Relaxed structures: Pm-3m NbIr3(110) on R-3m Sb(0001)

4 cells of NbIr3(110) on 5 of Sb(0001), with [001] along [10-10]; the film is strained by −1.6% and −3.5% in the plane and +1.8% along its normal. The learned potential PET-MAD placed the film on the substrate, for up to three pairs of terminations. DFT then relaxed up to 6 Å on each side of the interface, with the rest of the substrate held and the rest of the film rigid, and the same atoms of each slab alone.

The interface (60 Ir, 20 Nb and 40 Sb atoms), relaxed in r2SCAN+rVV10:
120
Lattice="0 7.4992 0 -10.8241 -3.7496 0 0 0 40.96" pbc="T T F"
Sb -8.659 0.005 6.771
Sb -4.329 0.005 6.771
Sb 0.001 0.005 6.771
Sb -6.494 3.755 6.771
Sb -2.164 3.755 6.771
Sb -8.656 -2.495 8.272
Sb -10.821 1.255 8.272
Sb -6.492 1.255 8.272
Sb -2.162 1.255 8.272
Sb -4.327 5.004 8.272
Sb -10.819 -1.246 10.592
Sb -6.49 -1.246 10.592
Sb -8.654 2.503 10.592
Sb -4.325 2.503 10.592
Sb -2.16 6.253 10.592
Sb -8.659 0 12.081
Sb -4.33 0 12.081
Sb 0 0 12.081
Sb -6.495 3.75 12.081
Sb -2.165 3.75 12.081
Sb -8.659 -2.5 14.343
Sb -6.495 1.25 14.343
Sb -2.165 1.25 14.343
Sb -4.33 4.999 14.343
Sb 0 4.999 14.343
Sb -6.501 -1.237 15.838
Sb -2.155 6.259 15.842
Sb -8.617 2.476 15.86
Sb -0.042 2.481 15.872
Sb -4.341 2.506 16.029
Sb -6.524 3.838 17.744
Sb -2.156 3.796 17.762
Sb -4.313 0.429 19.425
Sb -9.708 1.052 19.414
Sb -9.707 4.125 19.405
Sb -4.333 4.927 19.436
Sb -7.223 -1.139 20.199
Sb -1.549 6.366 20.212
Sb -6.921 2.565 20.319
Sb -1.573 2.582 20.312
Ir -5.64 0.683 21.741
Ir -2.98 0.728 21.742
Ir -8.388 4.437 21.742
Ir -0.219 4.465 21.744
Ir -8.384 0.74 21.769
Ir -0.229 0.713 21.756
Ir -2.972 4.45 21.764
Ir -5.641 4.475 21.768
Nb -7.009 -1.171 23.133
Nb -1.604 6.332 23.124
Ir -9.711 -1.155 23.163
Ir -4.3 -1.157 23.18
Ir -9.733 2.599 23.186
Nb -7.018 2.598 23.193
Ir -4.314 2.587 23.162
Nb -1.604 2.597 23.197
Ir -8.367 0.715 24.571
Ir -5.662 0.713 24.567
Ir -2.955 0.714 24.569
Ir -0.248 0.72 24.572
Ir -8.372 4.466 24.574
Ir -5.655 4.47 24.58
Ir -2.96 4.467 24.578
Ir -0.246 4.466 24.572
Nb -9.721 -1.159 25.896
Nb -4.308 -1.154 25.907
Nb -9.718 2.59 25.899
Nb -4.308 2.585 25.895
Ir -7.016 -1.159 25.958
Ir -7.015 2.589 25.953
Ir -1.602 2.588 25.954
Ir -1.599 6.339 25.953
Ir -8.367 0.715 27.348
Ir -5.661 0.716 27.346
Ir -2.955 0.715 27.348
Ir -0.249 0.716 27.346
Ir -8.367 4.465 27.348
Ir -5.661 4.465 27.346
Ir -2.955 4.465 27.348
Ir -0.249 4.465 27.346
Ir -9.72 -1.159 28.747
Nb -7.014 -1.16 28.747
Ir -4.308 -1.159 28.747
Ir -9.72 2.591 28.747
Nb -7.014 2.59 28.747
Ir -4.308 2.591 28.747
Nb -1.602 2.59 28.747
Nb -1.602 6.34 28.747
Ir -8.362 0.714 30.142
Ir -5.666 0.714 30.141
Ir -2.95 0.714 30.142
Ir -0.254 0.714 30.141
Ir -8.362 4.464 30.142
Ir -5.666 4.464 30.141
Ir -2.95 4.464 30.142
Ir -0.254 4.464 30.141
Nb -9.72 -1.16 31.54
Nb -4.308 -1.16 31.54
Nb -9.72 2.589 31.54
Nb -4.308 2.589 31.54
Ir -7.013 -1.16 31.572
Ir -7.013 2.59 31.572
Ir -1.601 2.59 31.572
Ir -1.601 6.339 31.572
Ir -8.357 0.713 32.985
Ir -5.672 0.713 32.991
Ir -2.944 0.713 32.985
Ir -0.26 0.713 32.991
Ir -8.357 4.462 32.985
Ir -5.672 4.462 32.991
Ir -2.944 4.462 32.985
Ir -0.26 4.462 32.991
Ir -9.717 -1.162 34.205
Nb -7.014 -1.162 34.234
Ir -4.305 -1.162 34.205
Ir -9.717 2.588 34.205
Nb -7.014 2.588 34.234
Ir -4.305 2.588 34.205
Nb -1.602 2.588 34.234
Nb -1.602 6.337 34.234

The strained slab of Pm-3m NbIr3(110) alone (60 Ir and 20 Nb atoms), relaxed in r2SCAN+rVV10:
80
Lattice="0 7.4992 0 -10.8241 -3.7496 0 0 0 25.6" pbc="T T F"
Ir -8.355 0.692 6.611
Ir -5.675 0.698 6.611
Ir -2.943 0.692 6.611
Ir -0.263 0.698 6.611
Ir -8.355 4.442 6.611
Ir -5.675 4.448 6.611
Ir -2.943 4.442 6.611
Ir -0.263 4.448 6.611
Nb -7.015 -1.18 7.826
Nb -7.015 2.57 7.826
Nb -1.603 2.57 7.826
Nb -1.603 6.319 7.826
Ir -9.721 -1.18 7.923
Ir -4.309 -1.18 7.923
Ir -9.721 2.57 7.923
Ir -4.309 2.57 7.923
Ir -8.369 0.699 9.325
Ir -5.661 0.691 9.325
Ir -2.957 0.699 9.325
Ir -0.249 0.691 9.325
Ir -8.369 4.449 9.325
Ir -5.661 4.441 9.325
Ir -2.957 4.449 9.325
Ir -0.249 4.441 9.325
Nb -9.721 -1.18 10.671
Ir -7.015 -1.18 10.709
Nb -4.309 -1.18 10.671
Nb -9.721 2.57 10.671
Ir -7.015 2.57 10.709
Nb -4.309 2.57 10.671
Ir -1.603 2.57 10.709
Ir -1.603 6.319 10.709
Ir -8.368 0.695 12.086
Ir -5.662 0.695 12.085
Ir -2.956 0.695 12.086
Ir -0.249 0.695 12.085
Ir -8.368 4.444 12.086
Ir -5.662 4.445 12.085
Ir -2.956 4.444 12.086
Ir -0.249 4.445 12.085
Ir -9.721 -1.179 13.485
Nb -7.014 -1.18 13.485
Ir -4.309 -1.179 13.485
Ir -9.721 2.571 13.485
Nb -7.014 2.57 13.485
Ir -4.309 2.571 13.485
Nb -1.602 2.57 13.485
Nb -1.602 6.319 13.485
Ir -8.363 0.694 14.88
Ir -5.667 0.694 14.88
Ir -2.951 0.694 14.88
Ir -0.255 0.694 14.88
Ir -8.363 4.444 14.88
Ir -5.667 4.444 14.88
Ir -2.951 4.444 14.88
Ir -0.255 4.444 14.88
Nb -9.72 -1.181 16.278
Ir -7.014 -1.18 16.31
Nb -4.308 -1.181 16.278
Nb -9.72 2.569 16.278
Ir -7.014 2.57 16.31
Nb -4.308 2.569 16.278
Ir -1.602 2.57 16.31
Ir -1.602 6.319 16.31
Ir -8.357 0.692 17.723
Ir -5.673 0.693 17.729
Ir -2.945 0.692 17.723
Ir -0.261 0.693 17.729
Ir -8.357 4.442 17.723
Ir -5.673 4.442 17.729
Ir -2.945 4.442 17.723
Ir -0.261 4.442 17.729
Ir -9.718 -1.182 18.943
Ir -4.306 -1.182 18.943
Ir -9.718 2.567 18.943
Ir -4.306 2.567 18.943
Nb -7.014 -1.182 18.972
Nb -7.014 2.567 18.972
Nb -1.602 2.567 18.972
Nb -1.602 6.317 18.972

The interface (60 Ir, 20 Nb and 40 Sb atoms), relaxed in r2SCAN+rVV10:
120
Lattice="0 7.4992 0 -10.8241 -3.7496 0 0 0 40.32" pbc="T T F"
Sb -8.659 0.005 6.619
Sb -4.329 0.005 6.619
Sb 0.001 0.005 6.619
Sb -6.494 3.755 6.619
Sb -2.164 3.755 6.619
Sb -8.656 -2.495 8.121
Sb -10.821 1.255 8.121
Sb -6.492 1.255 8.121
Sb -2.162 1.255 8.121
Sb -4.327 5.004 8.121
Sb -10.819 -1.246 10.441
Sb -6.49 -1.246 10.441
Sb -8.654 2.503 10.441
Sb -4.325 2.503 10.441
Sb -2.16 6.253 10.441
Sb -8.659 0 11.93
Sb -4.33 0 11.93
Sb 0 0 11.93
Sb -6.495 3.75 11.93
Sb -2.165 3.75 11.93
Sb -8.659 -2.5 14.192
Sb -6.495 1.25 14.192
Sb -2.165 1.25 14.192
Sb -4.33 4.999 14.192
Sb 0 4.999 14.192
Sb -2.175 6.24 15.617
Sb -6.45 -1.256 15.671
Sb -0.011 2.481 15.687
Sb -8.672 2.366 15.842
Sb -4.331 2.366 15.826
Sb -8.48 -0.144 17.653
Sb -4.298 -0.058 17.672
Sb -0.629 0.049 18.236
Sb -6.78 3.892 18.438
Sb -1.499 4.908 18.99
Sb -6.418 0.956 19.212
Sb -9.164 -2.837 19.903
Sb -9.704 0.945 20.038
Sb -4.471 4.773 19.981
Sb -2.892 1.002 20.063
Nb -6.535 2.839 21.606
Ir -3.813 2.864 21.648
Nb -1.118 6.555 21.574
Ir -9.214 -0.928 21.671
Ir -3.83 -0.859 21.666
Nb -6.538 -0.812 21.667
Ir -9.22 2.839 21.702
Nb -1.099 2.918 21.68
Ir -10.605 -2.777 22.997
Ir -7.864 0.976 23.041
Ir -5.188 1.006 22.996
Ir -2.446 0.986 23.036
Ir -7.855 4.72 23.027
Ir -5.187 4.735 22.989
Ir -2.45 4.746 22.972
Ir -10.589 0.983 23.055
Nb -9.228 -0.906 24.421
Ir -6.514 -0.898 24.43
Nb -3.813 -0.89 24.429
Ir -6.518 2.864 24.43
Nb -3.82 2.866 24.423
Ir -1.11 2.859 24.415
Ir -1.109 6.612 24.423
Nb -9.228 2.873 24.453
Ir -10.588 -2.764 25.843
Ir -10.584 0.98 25.837
Ir -7.867 0.985 25.835
Ir -5.166 0.985 25.826
Ir -2.46 0.992 25.827
Ir -7.867 4.738 25.837
Ir -5.17 4.735 25.832
Ir -2.459 4.738 25.831
Ir -9.226 -0.888 27.233
Nb -6.519 -0.889 27.233
Ir -3.814 -0.888 27.233
Ir -9.226 2.862 27.233
Nb -6.519 2.861 27.233
Ir -3.814 2.862 27.233
Nb -1.107 2.861 27.233
Nb -1.107 6.61 27.233
Ir -10.579 -2.764 28.634
Ir -10.579 0.986 28.634
Ir -7.872 0.986 28.632
Ir -5.167 0.986 28.634
Ir -2.46 0.986 28.632
Ir -7.872 4.736 28.632
Ir -5.167 4.735 28.634
Ir -2.46 4.736 28.632
Nb -9.225 -0.888 30.042
Ir -6.519 -0.888 30.009
Nb -3.813 -0.888 30.042
Nb -9.225 2.862 30.042
Ir -6.519 2.861 30.009
Nb -3.813 2.862 30.042
Ir -1.107 2.861 30.009
Ir -1.107 6.611 30.009
Ir -10.581 -2.764 31.403
Ir -10.581 0.986 31.403
Ir -7.865 0.984 31.402
Ir -5.169 0.986 31.403
Ir -2.453 0.984 31.402
Ir -7.865 4.734 31.402
Ir -5.169 4.735 31.403
Ir -2.453 4.734 31.402
Ir -9.222 -0.889 32.764
Ir -3.81 -0.889 32.764
Ir -9.222 2.86 32.764
Ir -3.81 2.86 32.764
Nb -6.518 -0.889 32.898
Nb -6.518 2.86 32.898
Nb -1.106 2.86 32.898
Nb -1.106 6.61 32.898
Ir -10.574 -2.766 34.091
Ir -10.574 0.983 34.091
Ir -7.865 0.985 34.092
Ir -5.162 0.983 34.091
Ir -2.453 0.985 34.092
Ir -7.865 4.735 34.092
Ir -5.162 4.733 34.091
Ir -2.453 4.735 34.092

The strained slab of Pm-3m NbIr3(110) alone (60 Ir and 20 Nb atoms), relaxed in r2SCAN+rVV10:
80
Lattice="0 7.4992 0 -10.8241 -3.7496 0 0 0 25.6" pbc="T T F"
Ir -9.225 -0.738 6.602
Nb -6.519 -0.738 6.643
Ir -3.813 -0.738 6.601
Ir -9.225 3.011 6.601
Nb -6.52 3.011 6.643
Ir -3.813 3.011 6.602
Nb -1.107 3.012 6.643
Nb -1.107 6.761 6.643
Ir -10.579 -2.613 7.816
Ir -7.873 -2.612 7.816
Ir -10.579 1.136 7.816
Ir -7.873 1.137 7.818
Ir -5.167 1.136 7.817
Ir -2.461 1.137 7.818
Ir -5.167 4.886 7.815
Ir -2.461 4.887 7.816
Nb -9.226 -0.738 9.326
Ir -6.52 -0.738 9.269
Nb -3.814 -0.738 9.325
Nb -9.226 3.012 9.325
Ir -6.52 3.012 9.269
Nb -3.814 3.012 9.326
Ir -1.107 3.012 9.269
Ir -1.107 6.761 9.269
Ir -10.585 -2.612 10.712
Ir -7.866 -2.613 10.712
Ir -10.585 1.138 10.712
Ir -7.866 1.136 10.711
Ir -5.173 1.138 10.711
Ir -2.454 1.136 10.711
Ir -5.173 4.887 10.712
Ir -2.454 4.886 10.712
Ir -9.226 -0.737 12.116
Nb -6.519 -0.738 12.115
Ir -3.813 -0.737 12.116
Ir -9.226 3.012 12.116
Nb -6.519 3.011 12.115
Ir -3.813 3.012 12.116
Nb -1.107 3.011 12.115
Nb -1.107 6.761 12.115
Ir -10.579 -2.613 13.516
Ir -7.872 -2.613 13.514
Ir -10.579 1.136 13.516
Ir -7.872 1.137 13.514
Ir -5.167 1.136 13.516
Ir -2.46 1.137 13.514
Ir -5.167 4.886 13.516
Ir -2.46 4.886 13.514
Nb -9.225 -0.737 14.924
Ir -6.519 -0.738 14.891
Nb -3.813 -0.737 14.924
Nb -9.225 3.012 14.924
Ir -6.519 3.012 14.891
Nb -3.813 3.012 14.924
Ir -1.107 3.012 14.891
Ir -1.107 6.762 14.891
Ir -10.581 -2.614 16.286
Ir -7.865 -2.615 16.285
Ir -10.581 1.136 16.286
Ir -7.865 1.135 16.285
Ir -5.169 1.136 16.286
Ir -2.453 1.135 16.285
Ir -5.169 4.886 16.286
Ir -2.453 4.884 16.285
Ir -9.222 -0.739 17.646
Ir -3.81 -0.739 17.646
Ir -9.222 3.011 17.646
Ir -3.81 3.011 17.646
Nb -6.518 -0.739 17.78
Nb -6.518 3.011 17.78
Nb -1.106 3.011 17.78
Nb -1.106 6.761 17.78
Ir -10.574 -2.616 18.973
Ir -7.865 -2.614 18.974
Ir -10.574 1.134 18.973
Ir -7.865 1.136 18.974
Ir -5.162 1.134 18.973
Ir -2.453 1.136 18.974
Ir -5.162 4.884 18.973
Ir -2.453 4.886 18.974
